Relaxed surfaces of PdSi (Pnma)

Miller indices refer to the conventional cell with roughly a = 5.6 Å, b = 3.4 Å, c = 6.2 Å. A slab's termination, or an adsorbate's site, needn't be the most stable one. Unless it was free, the lattice is the bulk crystal's, which may come from another functional.

A (011) slab with H added as an adsorbate (HPd12Si12), relaxed in RPBE with the first 14 atoms held:
25
Lattice="5.6635 0 0 0 7.1326 0 0 0 22.3043" pbc="T T F"
Si 3.792 0.66 6.084
Si 4.704 4.226 6.084
Pd 5.658 2.073 6.863
Pd 2.837 5.639 6.863
Pd 2.896 2.788 7.094
Pd 5.599 6.354 7.094
Si 1.817 0.655 7.758
Si 1.015 4.221 7.758
Si 4.638 2.748 8.971
Si 3.857 6.314 8.971
Pd 0.022 0.624 9.778
Pd 2.81 4.19 9.778
Pd 2.853 1.248 10.027
Pd 5.642 4.814 10.027
Si 1.034 2.699 10.813
Si 1.805 6.259 10.836
Si 4.645 1.198 12.104
Si 3.818 4.761 12.056
Pd 0.046 6.192 12.693
Pd 2.747 2.633 12.758
Pd 0.002 3.346 12.901
Pd 2.819 6.9 12.956
Si 1.846 4.763 13.714
Si 0.966 1.17 13.763
H 0.587 1.215 15.22

A (011) slab with CO added as an adsorbate (COPd12Si12), relaxed in RPBE with the first 14 atoms held:
26
Lattice="5.6635 0 0 0 7.1326 0 0 0 22.3043" pbc="T T F"
Si 3.792 0.66 6.084
Si 4.704 4.226 6.084
Pd 5.658 2.073 6.863
Pd 2.837 5.639 6.863
Pd 2.896 2.788 7.094
Pd 5.599 6.354 7.094
Si 1.817 0.655 7.758
Si 1.015 4.221 7.758
Si 4.638 2.748 8.971
Si 3.857 6.314 8.971
Pd 0.022 0.624 9.778
Pd 2.81 4.19 9.778
Pd 2.853 1.248 10.027
Pd 5.642 4.814 10.027
Si 1.017 2.689 10.831
Si 1.803 6.273 10.813
Si 4.682 1.168 12.082
Si 3.858 4.748 12.071
Pd 2.786 2.603 12.699
Pd 0.069 6.18 12.748
Pd 2.833 6.885 12.937
Pd 5.654 3.302 12.962
Si 0.994 1.167 13.746
Si 1.834 4.707 13.675
C 2.357 4.727 15.445
O 2.659 4.734 16.567

A (011) slab with CO added as an adsorbate (COPd12Si12), relaxed in RPBE with the first 14 atoms held:
26
Lattice="5.6635 0 0 0 7.1326 0 0 0 22.3043" pbc="T T F"
Si 3.792 0.66 6.084
Si 4.704 4.226 6.084
Pd 5.658 2.073 6.863
Pd 2.837 5.639 6.863
Pd 2.896 2.788 7.094
Pd 5.599 6.354 7.094
Si 1.817 0.655 7.758
Si 1.015 4.221 7.758
Si 4.638 2.748 8.971
Si 3.857 6.314 8.971
Pd 0.022 0.624 9.778
Pd 2.81 4.19 9.778
Pd 2.853 1.248 10.027
Pd 5.642 4.814 10.027
Si 1.83 6.257 10.792
Si 1.003 2.705 10.948
Si 3.932 4.744 11.987
Si 4.735 1.224 12.069
Pd 0.144 6.184 12.635
Pd 2.786 2.635 12.687
Pd 2.933 6.917 12.869
Pd 0.025 3.336 13.269
Si 1.09 1.086 13.746
Si 2.041 4.794 13.707
C 5.132 3.526 15.197
O 4.879 3.613 16.314
